Relaxed structures from a DFT study of gaseous WOCl2; name: dichlorooxotungsten

They can include metastable forms and fragments. An ion may have rearranged or come apart. Learned potentials proposed many of the starting structures.

The cation of WOCl2 (2 Cl, 1 O and 1 W atoms, charge +1, doublet), relaxed in ωB97X-D3(BJ):
4
pbc="F F F"
W -0.084 -0.084 0.294
O 0.416 -1.624 -0.026
Cl -1.925 0.414 -0.76
Cl 1.593 1.294 0.492

The anion of WOCl2 (2 Cl, 1 O and 1 W atoms, charge -1, doublet), relaxed in ωB97X-D3(BJ):
4
pbc="F F F"
W 0.027 -0.095 -0.009
O 0.498 -1.71 -0.158
Cl -2.161 0.415 -0.608
Cl 1.636 1.39 0.775
